Relaxed point defects in K2FeC4O4 (Fddd)

Each is one defect in a periodic cell, named by the atoms that it adds and removes. Nearby atoms may have rearranged, and its site needn't be the most stable one. Unless it was free, the lattice is the bulk crystal's, which may come from another functional.

Co in place of one Fe atom (C24CoFe5K12O24, charge +1), loosely relaxed in r2SCAN:
66
Lattice="-8.308 5.7548 0 -8.308 -5.7548 0 0 5.7548 11.472" pbc="T T T"
O -11.182 -2.965 1.125
O -5.758 -2.942 1.112
K -3.466 -1.439 1.144
K -9.071 -1.28 1.129
O -12.366 0.079 1.127
O -1.169 0.06 1.097
K -6.174 4.155 1.126
O -6.7 0.038 1.157
O -8.546 2.839 1.16
C -6.53 -3.456 1.822
C -11.561 0.595 1.838
C -3.683 2.276 1.834
C -8.705 6.318 1.815
C -5.896 0.577 1.852
C -9.348 2.3 1.856
Co -15.93 1.432 2.866
Fe -10.455 1.436 2.871
Fe -4.79 1.439 2.87
C -8.71 -3.453 3.91
C -9.346 0.577 3.888
C -3.682 0.598 3.9
C -11.56 2.279 3.903
C -5.898 2.302 3.885
C -6.536 6.326 3.92
K -6.174 -1.282 4.603
O -8.542 0.041 4.584
O -12.365 2.794 4.614
O -6.699 2.841 4.582
O -1.174 2.815 4.621
K -9.071 4.156 4.606
K -3.469 4.319 4.591
O -11.183 5.838 4.61
O -5.766 5.825 4.643
O -15.426 2.952 6.804
O -8.108 5.677 6.815
O -10.892 -0.052 6.886
O -5.338 0 6.893
O -9.887 2.877 6.9
O -4.327 2.932 6.882
K -7.61 1.441 6.965
K -13.148 1.469 7.04
K -10.382 7.169 7.03
C -7.894 9.229 7.545
C -10.087 -0.579 7.588
C -10.675 3.441 7.593
C -5.131 3.458 7.587
C -12.859 5.193 7.588
C -7.329 5.158 7.555
Fe -11.765 4.322 8.602
Fe -6.242 4.311 8.604
Fe -0.672 4.312 8.602
C -12.855 3.442 9.613
C -10.673 5.194 9.616
C -5.137 5.176 9.62
C -10.089 9.215 9.622
C -7.895 -0.594 9.653
C -7.327 3.476 9.666
K -10.381 1.467 10.172
K -13.145 7.165 10.177
K -7.61 7.194 10.247
O -4.332 5.703 10.323
O -9.887 5.758 10.311
O -5.334 8.631 10.306
O -10.893 8.689 10.326
O -8.102 2.955 10.407
O -15.426 5.681 10.394

Co in place of one Fe atom (C24CoFe5K12O24, charge +3, atomic moments summing to 1.4 μB), loosely relaxed in r2SCAN:
66
Lattice="-8.308 5.7548 0 -8.308 -5.7548 0 0 5.7548 11.472" pbc="T T T"
O -11.226 -2.97 1.095
O -5.758 -2.941 1.103
O -6.71 0.05 1.118
O -12.323 0.078 1.101
O -1.16 0.052 1.101
O -8.536 2.817 1.127
K -3.467 -1.437 1.238
K -9.067 -1.326 1.213
K -6.184 4.194 1.21
C -6.526 -3.457 1.816
C -11.54 0.609 1.816
C -5.925 0.596 1.819
C -9.324 2.274 1.828
C -3.703 2.255 1.808
C -8.7 6.316 1.82
Co -15.931 1.443 2.865
Fe -10.435 1.437 2.875
Fe -4.813 1.432 2.868
C -8.715 -3.455 3.919
C -9.322 0.595 3.915
C -3.697 0.612 3.923
C -11.544 2.264 3.928
C -5.924 2.277 3.913
C -6.54 6.323 3.916
K -6.183 -1.324 4.519
K -9.057 4.201 4.522
K -3.472 4.317 4.498
O -8.535 0.052 4.616
O -12.327 2.795 4.643
O -6.709 2.824 4.614
O -1.178 2.817 4.63
O -11.218 5.836 4.634
O -5.771 5.817 4.637
O -15.441 2.945 6.763
O -8.099 5.686 6.775
O -10.898 -0.084 6.869
O -5.331 -0.022 6.854
K -7.605 1.442 6.937
O -9.886 2.9 6.866
O -4.327 2.97 6.864
K -13.138 1.479 7.007
K -10.396 7.16 6.991
C -16.191 3.49 7.497
C -7.344 5.143 7.504
C -10.112 -0.626 7.565
C -10.66 3.466 7.563
C -5.111 3.514 7.563
C -12.867 5.166 7.553
Fe -11.764 4.323 8.6
Fe -6.255 4.318 8.606
Fe -0.656 4.318 8.599
C -12.864 3.468 9.643
C -5.112 5.127 9.647
C -10.108 9.271 9.645
C -7.337 3.499 9.714
C -16.19 5.146 9.704
C -10.665 5.166 9.65
K -10.388 1.478 10.209
K -13.134 7.159 10.211
O -4.327 5.671 10.344
K -7.612 7.193 10.276
O -10.892 8.73 10.343
O -5.33 8.656 10.339
O -8.087 2.954 10.447
O -15.438 5.688 10.438
O -9.895 5.735 10.35

Co in place of one Fe atom (C24CoFe5K12O24, charge -1), loosely relaxed in r2SCAN:
66
Lattice="-8.308 5.7548 0 -8.308 -5.7548 0 0 5.7548 11.472" pbc="T T T"
O -11.336 -2.994 1.132
O -5.595 -2.881 1.051
O -1.228 0.123 1.105
O -8.468 2.897 1.116
O -12.15 0.017 1.154
O -6.823 0.069 1.16
K -8.964 -1.596 1.335
K -3.444 -1.362 1.28
K -6.193 4.389 1.255
C -6.424 -3.4 1.76
C -9.262 2.389 1.846
C -8.698 6.387 1.808
C -11.401 0.614 1.864
C -6.046 0.612 1.882
C -3.821 2.263 1.87
Co -15.773 1.391 2.713
Fe -10.363 1.548 2.882
Fe -4.958 1.473 2.91
C -8.851 -3.209 3.77
C -6.425 6.37 3.835
C -11.521 2.377 3.87
C -6.037 2.403 3.901
C -3.962 0.554 3.991
C -9.286 0.737 3.963
K -6.483 -1.565 4.42
O -12.364 2.872 4.548
K -3.108 4.141 4.471
K -9.012 4.716 4.498
O -5.586 5.817 4.501
O -6.827 2.975 4.583
O -8.522 0.225 4.721
O -1.188 2.019 4.676
O -11.564 5.703 4.73
K -13.164 1.398 6.805
O -9.902 3.016 6.798
O -4.324 2.964 6.83
O -10.879 -0.039 6.851
K -7.606 1.552 6.924
O -15.406 2.909 6.889
O -5.44 -0.068 6.963
O -8.107 5.738 6.965
K -10.448 7.118 7.023
C -10.703 3.487 7.542
C -10.095 -0.58 7.565
C -5.101 3.48 7.57
C -12.932 5.147 7.638
C -7.299 5.186 7.643
C -7.907 9.195 7.58
Fe -11.8 4.28 8.626
Fe -6.19 4.306 8.634
Fe -0.705 4.302 8.596
C -7.891 -0.594 9.599
C -12.896 3.408 9.644
C -7.296 3.44 9.645
C -10.102 9.216 9.643
C -10.69 5.115 9.659
C -5.106 5.163 9.675
K -10.377 1.431 10.291
O -8.107 2.906 10.333
O -15.383 5.685 10.286
K -7.655 7.176 10.331
O -9.884 5.636 10.364
O -4.327 5.698 10.399
K -13.134 7.179 10.369
O -5.387 8.64 10.354
O -10.881 8.684 10.371

Co in place of one Fe atom (C24CoFe5K12O24, atomic moments summing to 0.6 μB), loosely relaxed in r2SCAN:
66
Lattice="-8.308 5.7548 0 -8.308 -5.7548 0 0 5.7548 11.472" pbc="T T T"
O -5.62 -3.026 1.007
O -11.242 -2.951 1.146
O -12.245 0.039 1.134
O -6.728 0.057 1.118
K -8.997 -1.411 1.249
K -3.458 -1.428 1.196
O -1.199 0.079 1.199
O -8.496 2.858 1.16
K -6.207 4.321 1.203
C -6.469 -3.375 1.765
C -5.946 0.596 1.838
C -11.472 0.592 1.85
C -9.297 2.327 1.866
C -3.739 2.29 1.858
C -8.717 6.408 1.875
Co -15.874 1.515 2.811
Fe -10.403 1.475 2.888
Fe -4.86 1.45 2.877
C -8.738 -3.159 3.824
C -9.322 0.636 3.949
C -3.799 0.56 3.917
C -11.533 2.313 3.898
C -5.957 2.32 3.898
C -6.536 6.427 3.897
K -6.29 -1.401 4.526
K -9.018 4.36 4.518
O -12.35 2.817 4.602
O -6.755 2.857 4.6
K -3.401 4.286 4.552
O -11.348 5.742 4.633
O -5.757 5.842 4.577
O -8.548 0.114 4.688
O -1.266 2.516 4.686
O -9.896 2.953 6.824
O -8.111 5.689 6.847
O -5.379 -0.062 6.9
O -10.908 -0.047 6.89
K -13.175 1.439 6.947
O -15.434 2.941 6.859
O -4.339 2.93 6.873
K -7.62 1.474 6.961
K -10.412 7.143 6.991
C -10.108 -0.576 7.596
C -10.689 3.457 7.556
C -5.134 3.462 7.582
C -12.889 5.149 7.596
C -7.324 5.166 7.573
C -7.916 9.225 7.575
Fe -11.785 4.284 8.612
Fe -6.233 4.312 8.613
Fe -0.696 4.321 8.619
C -7.903 -0.581 9.648
C -12.881 3.425 9.641
C -10.686 5.134 9.644
C -5.129 5.175 9.631
C -10.097 9.209 9.641
C -7.328 3.469 9.655
K -13.125 7.152 10.213
K -10.377 1.449 10.277
O -4.325 5.696 10.338
K -7.645 7.186 10.289
O -8.116 2.944 10.377
O -15.416 5.696 10.364
O -9.895 5.666 10.357
O -10.883 8.667 10.353
O -5.366 8.651 10.355

Co in place of one Fe atom (C24CoFe5K12O24, charge +1), relaxed in HSE06:
66
Lattice="-8.308 5.7548 0 -8.308 -5.7548 0 0 5.7548 11.472" pbc="T T T"
O -11.18 -2.986 1.14
O -5.76 -2.957 1.12
K -9.075 -1.275 1.136
O -12.362 0.099 1.14
O -1.164 0.076 1.108
K -6.166 4.15 1.134
K -3.464 -1.437 1.155
O -6.697 0.058 1.17
O -8.544 2.817 1.172
C -6.53 -3.464 1.824
C -11.559 0.61 1.845
C -3.677 2.262 1.844
C -8.704 6.33 1.82
C -5.896 0.591 1.859
C -9.345 2.284 1.861
Co -15.925 1.431 2.867
Fe -10.454 1.436 2.871
Fe -4.788 1.439 2.868
C -8.707 -3.462 3.905
C -9.343 0.593 3.881
C -3.678 0.615 3.892
C -11.56 2.265 3.896
C -5.894 2.287 3.878
C -6.533 6.333 3.918
K -6.167 -1.276 4.597
O -8.542 0.062 4.572
O -12.362 2.776 4.601
O -6.694 2.82 4.569
O -1.168 2.802 4.61
K -9.073 4.153 4.598
K -3.468 4.318 4.581
O -5.765 5.837 4.634
O -11.181 5.861 4.596
O -15.434 2.972 6.816
O -8.106 5.653 6.825
O -10.894 -0.076 6.895
O -5.335 -0.025 6.9
O -9.891 2.9 6.905
O -4.335 2.953 6.895
K -7.612 1.44 6.981
K -10.384 7.164 7.045
K -13.15 1.471 7.053
C -10.091 -0.598 7.59
C -10.675 3.46 7.592
C -5.136 3.475 7.592
C -7.332 5.139 7.56
C -12.86 5.173 7.591
C -7.898 9.244 7.552
Fe -11.766 4.319 8.603
Fe -6.244 4.314 8.606
Fe -0.674 4.315 8.602
C -7.897 -0.612 9.648
C -12.859 3.462 9.612
C -10.675 5.175 9.615
C -5.138 5.16 9.617
C -10.09 9.233 9.616
C -7.33 3.492 9.657
K -10.383 1.471 10.158
K -13.146 7.163 10.162
K -7.614 7.193 10.231
O -9.892 5.734 10.304
O -4.335 5.683 10.312
O -10.892 8.712 10.314
O -5.335 8.656 10.3
O -8.101 2.977 10.394
O -15.432 5.66 10.384

Co in place of one Fe atom (C24CoFe5K12O24, atomic moments summing to 0.6 μB), loosely relaxed in HSE06:
66
Lattice="-8.308 5.7548 0 -8.308 -5.7548 0 0 5.7548 11.472" pbc="T T T"
O -5.621 -3.052 1.018
O -12.24 0.058 1.146
O -6.723 0.076 1.129
O -11.245 -2.975 1.158
K -3.457 -1.431 1.209
O -1.196 0.099 1.21
O -8.495 2.836 1.169
K -6.205 4.317 1.214
K -8.995 -1.413 1.274
C -6.463 -3.402 1.769
C -5.945 0.611 1.844
C -11.471 0.608 1.856
C -0.408 0.668 1.878
C -9.293 2.311 1.87
C -3.74 2.272 1.865
Co -15.874 1.517 2.81
Fe -4.86 1.449 2.878
Fe -10.4 1.474 2.887
C -8.737 -3.165 3.821
C -3.796 0.574 3.91
C -9.319 0.656 3.944
C -11.528 2.297 3.894
C -5.955 2.306 3.892
C -6.532 6.445 3.892
K -6.303 -1.402 4.51
K -3.394 4.279 4.538
K -9.021 4.361 4.51
O -12.342 2.798 4.591
O -6.749 2.84 4.589
O -11.349 5.76 4.619
O -5.757 5.868 4.569
O -8.548 0.141 4.679
O -1.262 2.504 4.679
O -9.899 2.969 6.838
O -10.91 -0.069 6.9
O -5.38 -0.086 6.91
O -4.344 2.949 6.884
O -15.438 2.96 6.873
O -8.113 5.669 6.861
K -13.175 1.441 6.962
K -7.623 1.47 6.975
K -10.405 7.149 6.99
C -10.113 -0.592 7.601
C -10.689 3.468 7.564
C -5.135 3.478 7.588
C -12.893 5.131 7.601
C -7.33 5.15 7.581
C -7.916 9.24 7.583
Fe -11.785 4.285 8.609
Fe -6.235 4.315 8.611
Fe -0.7 4.323 8.617
C -7.906 -0.6 9.641
C -12.882 3.443 9.634
C -7.329 3.488 9.649
C -10.686 5.119 9.636
C -5.131 5.157 9.627
C -10.098 9.227 9.637
K -13.127 7.152 10.201
K -10.381 1.45 10.26
O -9.898 5.648 10.343
O -4.331 5.675 10.328
K -7.644 7.189 10.274
O -10.882 8.689 10.342
O -5.364 8.675 10.343
O -8.115 2.967 10.365
O -15.422 5.674 10.352

Co in place of one Fe atom (C24CoFe5K12O24, charge -1), loosely relaxed in HSE06:
66
Lattice="-8.308 5.7548 0 -8.308 -5.7548 0 0 5.7548 11.472" pbc="T T T"
O -11.336 -3.014 1.149
O -5.586 -2.901 1.063
O -1.237 0.15 1.132
O -8.469 2.88 1.125
O -12.141 0.038 1.166
O -6.818 0.084 1.167
K -3.439 -1.362 1.29
K -6.189 4.389 1.263
K -8.958 -1.598 1.352
C -6.407 -3.426 1.764
C -0.391 0.651 1.82
C -11.397 0.631 1.869
C -6.045 0.625 1.885
C -3.819 2.247 1.879
C -9.259 2.377 1.85
Co -15.757 1.379 2.704
Fe -10.357 1.549 2.882
Fe -4.959 1.47 2.908
C -8.853 -3.212 3.762
C -14.727 0.632 3.839
C -11.514 2.362 3.865
C -6.034 2.385 3.897
C -3.963 0.569 3.986
C -9.282 0.753 3.959
K -6.482 -1.573 4.405
O -12.353 2.854 4.539
K -3.127 4.152 4.46
K -9.008 4.713 4.48
O -5.588 5.842 4.507
O -6.82 2.953 4.574
O -8.521 0.246 4.711
O -1.183 2.009 4.66
O -11.57 5.721 4.721
K -13.167 1.401 6.825
O -9.906 3.031 6.81
O -4.331 2.983 6.844
O -10.879 -0.058 6.864
K -7.609 1.547 6.938
O -15.414 2.932 6.897
O -5.439 -0.092 6.97
O -8.111 5.718 6.971
K -10.45 7.124 7.036
C -10.704 3.497 7.548
C -10.098 -0.596 7.572
C -5.104 3.495 7.577
C -12.934 5.128 7.64
C -7.305 5.172 7.643
C -7.912 9.212 7.582
Fe -11.8 4.279 8.622
Fe -6.197 4.309 8.629
Fe -0.704 4.305 8.597
C -7.893 -0.608 9.596
C -12.898 3.423 9.635
C -7.297 3.458 9.641
C -10.106 9.232 9.633
C -10.694 5.097 9.655
C -5.109 5.147 9.666
K -10.378 1.431 10.285
O -8.105 2.928 10.322
O -15.388 5.668 10.277
K -13.134 7.175 10.345
K -7.659 7.173 10.319
O -5.387 8.659 10.338
O -9.891 5.614 10.353
O -4.332 5.677 10.382
O -10.882 8.704 10.353

One O vacancy (C24Fe6K12O23), relaxed in r2SCAN:
65
Lattice="-8.308 5.7548 0 -8.308 -5.7548 0 0 -17.2645 11.472" pbc="T T T"
K -8.802 -1.498 0.969
O -9.472 -5.643 1.106
O -11.157 -2.92 1.146
O -12.254 0.065 1.115
O -6.674 0.154 1.116
O -8.49 2.875 1.127
K -14.485 -1.468 1.225
K -3.394 -1.412 1.151
O -5.668 -2.855 1.265
C -8.678 -5.149 1.831
C -11.444 0.574 1.811
C -5.877 0.663 1.826
C -9.264 2.311 1.827
C -11.959 -3.427 1.852
C -6.465 -3.434 1.924
Fe -2.036 -4.329 2.84
Fe -13.079 -4.274 2.87
Fe -7.582 -4.328 2.888
C -11.46 -9.253 3.864
C -5.88 -9.211 3.919
C -12.003 -5.175 3.875
C -6.502 -5.203 3.917
C -0.935 -5.182 3.867
C -8.694 -3.492 3.916
K -14.49 -7.167 4.536
K -8.966 -7.225 4.538
K -3.391 -7.159 4.522
O -8.461 -11.458 4.587
O -12.265 -8.738 4.563
O -6.69 -8.729 4.636
O -11.236 -5.75 4.571
O -5.723 -5.738 4.63
O -9.491 -2.98 4.623
O -7.136 -14.332 6.85
O -9.921 -8.542 6.843
O -10.903 -11.537 6.877
O -5.384 -11.534 6.895
K -13.165 -10.051 6.919
K -2.194 -10.08 6.919
O -4.412 -8.488 6.912
K -7.666 -10.073 6.99
O -8.223 -5.817 6.976
C -7.945 -13.83 7.552
C -10.127 -12.099 7.575
C -4.606 -12.087 7.598
C -10.711 -8.03 7.56
C -5.192 -7.944 7.613
C -15.739 -12.089 7.68
Fe -9.055 -12.999 8.587
Fe -3.504 -12.955 8.604
Fe -14.658 -12.982 8.7
C -10.715 -17.841 9.619
C -5.177 -17.845 9.647
C -15.682 -13.941 9.573
C -10.192 -13.851 9.573
C -4.582 -13.831 9.636
C -7.957 -12.198 9.654
K -1.87 -15.718 10.208
O -9.92 -17.3 10.307
O -4.344 -17.329 10.304
K -13.328 -15.814 10.347
K -7.678 -15.779 10.288
O -11.01 -14.368 10.254
O -5.362 -14.369 10.344
O -7.174 -11.702 10.388

N in place of one O atom (C24Fe6K12NO23, charge -1), loosely relaxed in r2SCAN:
66
Lattice="-8.308 5.7548 0 -8.308 -5.7548 0 0 5.7548 11.472" pbc="T T T"
K -8.938 -1.547 1.015
O -11.276 -2.926 1.138
K -3.446 -1.406 1.144
O -12.287 0.085 1.112
O -1.182 0.063 1.124
O -8.481 2.799 1.103
O -5.681 -2.885 1.245
O -6.753 0.049 1.166
K -6.206 4.286 1.219
C -11.483 0.597 1.824
C -9.281 2.287 1.822
C -8.697 6.341 1.842
C -6.494 -3.444 1.909
C -5.951 0.577 1.868
C -3.753 2.293 1.854
Fe -15.917 1.43 2.893
Fe -10.385 1.449 2.861
Fe -4.849 1.441 2.888
C -8.708 -3.488 3.932
C -9.29 0.605 3.907
C -3.756 0.579 3.917
C -11.495 2.304 3.877
C -5.955 2.279 3.924
C -6.501 6.307 3.89
K -6.252 -1.412 4.564
O -8.503 0.09 4.635
O -12.302 2.825 4.583
O -6.759 2.799 4.629
O -1.189 2.798 4.649
K -8.989 4.331 4.581
K -3.422 4.313 4.574
O -11.27 5.805 4.631
O -5.685 5.774 4.573
O -15.381 2.929 6.844
O -9.962 2.977 6.846
O -4.267 2.954 6.808
O -8.129 5.738 6.819
O -10.806 -0.018 6.872
O -5.439 -0.015 6.878
K -13.144 1.381 6.951
K -10.394 7.175 6.998
K -7.634 1.588 7.117
C -5.078 3.492 7.524
C -7.299 5.219 7.527
C -10.042 -0.588 7.587
C -10.75 3.507 7.566
C -12.952 5.207 7.588
C -7.876 9.183 7.569
Fe -6.143 4.405 8.504
Fe -11.846 4.349 8.605
Fe -0.672 4.261 8.609
C -7.315 3.426 9.559
C -12.911 3.463 9.642
C -10.749 5.214 9.629
C -5.1 5.197 9.615
C -10.103 9.171 9.623
C -16.186 5.071 9.669
K -10.397 1.424 10.217
N -8.079 2.795 10.216
K -7.574 7.075 10.21
O -9.953 5.751 10.331
K -13.34 7.359 10.255
O -10.909 8.653 10.33
O -15.383 5.557 10.399
O -4.306 5.714 10.365
O -5.37 8.666 10.366

N in place of one O atom (C24Fe6K12NO23, charge +1, atomic moments summing to 1.7 μB), loosely relaxed in r2SCAN:
66
Lattice="-8.308 5.7548 0 -8.308 -5.7548 0 0 5.7548 11.472" pbc="T T T"
O -6.667 0.114 1.019
O -8.506 2.922 1.089
O -5.679 -2.915 1.214
O -12.246 0.016 1.164
O -1.206 0.098 1.201
O -11.245 -2.866 1.268
K -8.918 -1.443 1.261
K -3.438 -1.443 1.253
K -6.191 4.27 1.291
C -11.445 0.595 1.827
C -5.925 0.618 1.805
C -9.278 2.352 1.795
C -6.462 -3.472 1.918
C -3.749 2.331 1.938
C -8.683 6.346 1.895
Fe -10.346 1.472 2.83
Fe -15.861 1.398 2.931
Fe -4.865 1.433 2.904
C -9.264 0.598 3.849
C -11.465 2.341 3.819
C -8.658 -3.491 3.94
C -3.751 0.562 3.902
C -5.946 2.238 3.995
C -6.456 6.304 3.964
K -3.344 4.396 4.335
K -8.973 4.279 4.386
O -12.268 2.896 4.502
K -6.223 -1.4 4.551
O -8.508 0.014 4.561
O -1.161 2.804 4.626
O -11.245 5.782 4.586
O -5.666 5.778 4.69
O -6.72 2.727 4.761
O -4.205 3.089 6.621
K -13.058 1.666 6.804
O -9.814 3.111 6.838
O -7.955 5.776 6.779
O -10.95 -0.003 6.882
K -7.845 1.247 6.933
O -15.46 2.951 6.916
K -10.365 7.138 6.87
O -5.374 0.108 6.97
C -5.017 3.498 7.343
C -7.206 5.177 7.436
C -10.199 -0.594 7.597
C -10.637 3.589 7.558
C -12.88 5.282 7.636
C -7.997 9.192 7.603
Fe -6.22 4.132 8.505
Fe -0.837 4.248 8.619
Fe -11.761 4.387 8.607
C -5.124 5.151 9.471
C -12.836 3.467 9.607
C -10.308 9.156 9.588
C -7.394 3.229 9.721
C -16.346 5.023 9.705
C -10.651 5.207 9.657
O -4.405 5.731 10.178
K -7.697 7.348 10.333
O -5.296 8.635 10.306
O -11.163 8.668 10.261
K -10.473 1.478 10.402
O -15.53 5.483 10.435
O -9.839 5.716 10.36
K -13.282 6.991 10.439
N -8.143 2.748 10.481

N in place of one O atom (C24Fe6K12NO23, charge +3), loosely relaxed in r2SCAN:
66
Lattice="-8.308 5.7548 0 -8.308 -5.7548 0 0 5.7548 11.472" pbc="T T T"
O -5.982 -3.006 1.138
O -6.797 0.069 1.088
O -8.416 2.893 1.146
K -6.291 4.543 1.125
O -12.18 0.045 1.206
K -3.546 -1.672 1.277
O -1.477 0.114 1.257
K -9.268 -1.379 1.516
C -9.238 2.399 1.846
C -6.733 -3.543 1.884
C -6.069 0.537 1.862
C -0.626 0.568 1.942
C -11.425 0.669 1.885
C -4.182 2.432 2.129
Fe -10.344 1.572 2.892
Fe -16.082 1.365 2.981
Fe -4.991 1.39 3.004
C -3.688 0.582 3.905
C -9.176 0.75 3.864
C -11.46 2.437 3.905
C -8.81 -3.401 3.953
C -6.586 6.32 3.963
C -6.004 2.286 4.152
K -11.635 -1.073 4.443
O -8.312 0.225 4.499
K -8.995 4.242 4.477
O -11.079 5.935 4.492
O -12.27 2.993 4.577
O -1.239 3.027 4.603
O -5.729 5.849 4.643
K -6.431 -1.672 4.802
O -6.648 2.897 4.899
O -4.028 3.139 6.553
O -5.29 0.193 6.783
O -7.935 5.561 6.768
O -10.913 0.033 6.94
K -13.111 1.581 6.884
O -9.896 3.037 6.862
K -10.197 7.197 6.955
K -7.845 1.25 7.072
O -7.19 8.541 7.103
C -4.822 3.632 7.252
C -7.212 4.824 7.321
C -10.699 3.579 7.549
C -12.864 5.353 7.512
C -10.179 -0.583 7.654
C -7.99 9.158 7.741
Fe -6.109 3.981 8.371
Fe -11.819 4.427 8.558
Fe -0.807 4.291 8.694
C -7.385 3.339 9.533
C -12.866 3.507 9.597
C -5.138 4.659 9.626
C -10.658 5.174 9.623
C -8.06 -0.537 9.708
C -10.199 9.17 9.724
K -10.884 1.191 10.185
N -8.168 2.983 10.334
O -9.819 5.612 10.337
K -13.167 7.053 10.349
K -7.681 7.313 10.264
O -5.241 8.62 10.335
O -15.572 5.804 10.368
O -10.956 8.593 10.438
O -4.64 5.3 10.475
O -8.962 2.559 11.177

N in place of one O atom (C24Fe6K12NO23, atomic moments summing to 0.8 μB), loosely relaxed in r2SCAN:
66
Lattice="-8.308 5.7548 0 -8.308 -5.7548 0 0 5.7548 11.472" pbc="T T T"
K -8.889 -1.504 1.128
O -12.26 0.092 1.097
O -6.692 0.119 1.066
O -8.477 2.857 1.088
O -11.243 -2.858 1.238
O -5.688 -2.856 1.24
K -3.408 -1.448 1.193
O -1.191 0.097 1.161
K -6.159 4.271 1.258
C -11.446 0.605 1.797
C -5.917 0.619 1.819
C -9.259 2.315 1.806
C -6.472 -3.439 1.922
C -3.731 2.329 1.919
C -8.678 6.353 1.862
Fe -10.348 1.449 2.836
Fe -15.865 1.403 2.911
Fe -4.834 1.428 2.902
C -8.657 -3.51 3.95
C -9.256 0.602 3.879
C -3.738 0.551 3.914
C -11.467 2.293 3.852
C -6.452 6.281 3.913
C -5.93 2.253 3.965
K -8.971 4.296 4.447
K -3.321 4.364 4.449
K -6.205 -1.394 4.585
O -8.493 0.062 4.618
O -12.283 2.806 4.551
O -5.647 5.735 4.603
O -11.256 5.76 4.618
O -6.724 2.749 4.699
O -1.147 2.769 4.661
O -8.088 5.763 6.699
O -9.954 3.072 6.788
O -4.311 3.129 6.773
O -10.862 0.03 6.888
K -13.147 1.486 6.893
O -15.418 2.964 6.879
K -10.446 7.174 6.935
O -5.43 0.105 6.961
K -7.783 1.463 7.042
C -7.336 5.201 7.424
C -10.743 3.567 7.529
C -5.127 3.612 7.478
C -10.122 -0.578 7.598
C -12.947 5.281 7.64
C -7.944 9.195 7.585
Fe -6.264 4.402 8.55
Fe -0.765 4.257 8.617
Fe -11.832 4.375 8.604
C -7.367 3.266 9.586
C -12.879 3.454 9.628
C -5.089 5.134 9.603
C -10.706 5.186 9.642
C -10.197 9.122 9.592
C -16.267 5.015 9.707
K -10.462 1.472 10.325
N -8.091 2.667 10.295
O -4.285 5.629 10.32
O -9.878 5.679 10.339
K -13.353 7.195 10.342
K -7.648 7.232 10.25
O -11.012 8.591 10.28
O -5.313 8.613 10.346
O -15.455 5.474 10.442

N in place of one O atom (C24Fe6K12NO23, charge +2, atomic moments summing to 2.3 μB), loosely relaxed in r2SCAN:
66
Lattice="-8.308 5.7548 0 -8.308 -5.7548 0 0 5.7548 11.472" pbc="T T T"
O -5.903 -2.991 1.105
O -6.789 0.077 1.134
K -3.555 -1.585 1.231
O -12.196 0.079 1.186
O -8.427 2.924 1.168
K -6.239 4.49 1.233
O -1.385 0.048 1.354
K -9.262 -1.394 1.54
C -6.642 -3.514 1.881
C -6.026 0.591 1.858
C -11.447 0.7 1.872
C -9.255 2.428 1.862
C -8.84 6.307 2.009
C -3.954 2.483 2.051
Fe -4.91 1.504 2.891
Fe -10.37 1.59 2.888
Fe -15.99 1.407 2.987
C -3.762 0.628 3.903
C -9.266 0.726 3.889
C -11.48 2.473 3.88
C -6.016 2.287 4.019
C -0.454 2.297 3.996
C -6.535 6.332 3.981
K -11.636 -1.166 4.441
K -9.032 4.322 4.487
O -8.467 0.138 4.553
O -12.284 3.036 4.555
O -11.248 5.918 4.588
K -6.399 -1.565 4.672
O -1.238 2.891 4.675
O -5.703 5.824 4.674
O -6.733 2.836 4.763
O -4.147 3.008 6.517
K -13.096 1.672 6.832
O -7.95 5.799 6.756
O -10.993 0.007 6.939
O -5.309 0.024 6.879
O -9.808 3.026 6.862
K -7.802 1.189 7.004
O -15.495 2.92 7.043
K -10.298 7.186 6.994
C -4.957 3.438 7.236
C -7.184 5.152 7.35
C -10.618 3.525 7.579
C -12.822 5.237 7.588
C -10.237 -0.579 7.651
C -8.021 9.21 7.707
Fe -6.199 4.054 8.348
Fe -11.735 4.355 8.613
Fe -0.861 4.299 8.688
C -7.319 3.057 9.463
C -5.245 5.012 9.491
C -12.842 3.471 9.608
C -8.077 -0.621 9.742
C -10.599 5.128 9.678
C -10.276 9.161 9.675
K -10.818 1.248 10.259
N -8.048 2.777 10.348
K -13.201 6.97 10.331
K -7.72 7.358 10.33
O -5.309 8.644 10.308
O -4.691 5.54 10.374
O -15.568 5.646 10.435
O -9.769 5.577 10.403
O -11.075 8.607 10.364
O -8.781 2.464 11.278
